Relaxed surfaces of Er2Mg3Ru (P4/mmm)

Miller indices refer to the conventional cell with roughly a = 3.4 Å, c = 12.5 Å. A slab's termination, or an adsorbate's site, needn't be the most stable one. Unless it was free, the lattice is the bulk crystal's, which may come from another functional.

A (001) slab (Er2Mg3Ru), relaxed in r2SCAN+rVV10 with the first 2 atoms held:
6
Lattice="3.344 0 0 0 3.344 0 0 0 25.5172" pbc="T T F"
Er 0 0 12.136
Ru 1.672 1.672 13.758
Mg 0 0 7.697
Mg 1.672 1.672 9.662
Er 0 0 15.38
Mg 1.672 1.672 17.823
